Relaxed surfaces of Mg5Rh2O4Ca4 (I4/mmm)

Miller indices refer to the conventional cell with roughly a = 3.3 Å, c = 42.8 Å. A slab's termination, or an adsorbate's site, needn't be the most stable one. Unless it was free, the lattice is the bulk crystal's, which may come from another functional.

A (001) slab with Mg beyond the crystal's formula (Ca4Mg6O4Rh2), relaxed in r2SCAN+rVV10:
16
Lattice="3.317 0 0 0 3.317 0 0 0 36.248" pbc="T T F"
Mg 0 0 7.532
Rh 1.659 1.659 8.898
Mg 0 0 10.309
Mg 1.659 1.659 12.242
Ca 0 0 14.511
O 1.659 1.659 14.508
O 0 0 16.917
Ca 1.659 1.659 16.918
Ca 0 0 19.33
O 1.659 1.659 19.331
O 0 0 21.74
Ca 1.659 1.659 21.737
Mg 0 0 24.006
Mg 1.659 1.659 25.939
Rh 0 0 27.35
Mg 1.659 1.659 28.716

A (001) slab with Ca2O2 beyond the crystal's formula (Ca6Mg5O6Rh2), relaxed in r2SCAN+rVV10:
19
Lattice="3.317 0 0 0 3.317 0 0 0 38.6633" pbc="T T F"
Ca 1.659 1.659 7.511
O 0 0 7.588
Ca 0 0 9.917
O 1.659 1.659 9.936
Ca 1.659 1.659 12.323
O 0 0 12.375
Mg 0 0 14.597
Mg 1.659 1.659 16.505
Rh 0 0 17.822
Mg 1.659 1.659 19.332
Rh 0 0 20.841
Mg 1.659 1.659 22.158
Mg 0 0 24.066
O 0 0 26.288
Ca 1.659 1.659 26.34
Ca 0 0 28.746
O 1.659 1.659 28.727
O 0 0 31.075
Ca 1.659 1.659 31.152

A (001) slab with Ca4O4 beyond the crystal's formula (Ca8Mg5O8Rh2), relaxed in r2SCAN+rVV10:
23
Lattice="3.317 0 0 0 3.317 0 0 0 43.4912" pbc="T T F"
Ca 1.659 1.659 7.517
O 0 0 7.582
Ca 0 0 9.917
O 1.659 1.659 9.93
Ca 1.659 1.659 12.33
O 0 0 12.36
Ca 0 0 14.741
O 1.659 1.659 14.777
Mg 1.659 1.659 17.014
Mg 0 0 18.921
Rh 1.659 1.659 20.236
Mg 0 0 21.746
Rh 1.659 1.659 23.255
Mg 0 0 24.57
Mg 1.659 1.659 26.478
Ca 0 0 28.75
O 1.659 1.659 28.714
O 0 0 31.131
Ca 1.659 1.659 31.162
Ca 0 0 33.574
O 1.659 1.659 33.561
O 0 0 35.909
Ca 1.659 1.659 35.974

A (001) slab with Mg3 beyond the crystal's formula (Ca4Mg8O4Rh2), relaxed in r2SCAN+rVV10:
18
Lattice="3.317 0 0 0 3.317 0 0 0 41.8936" pbc="T T F"
Mg 1.659 1.474 8.298
Mg 0 3.133 10.335
Rh 1.659 1.474 11.699
Mg 0 3.133 13.113
Mg 1.659 1.474 15.064
O 1.659 1.474 17.327
Ca 0 3.133 17.332
Ca 1.659 1.474 19.74
O 0 3.133 19.739
O 1.659 1.474 22.155
Ca 0 3.133 22.154
Ca 1.659 1.474 24.561
O 0 3.133 24.567
Mg 0 3.133 26.83
Mg 1.659 1.474 28.78
Rh 0 3.133 30.194
Mg 1.659 1.474 31.559
Mg 0 3.133 33.596
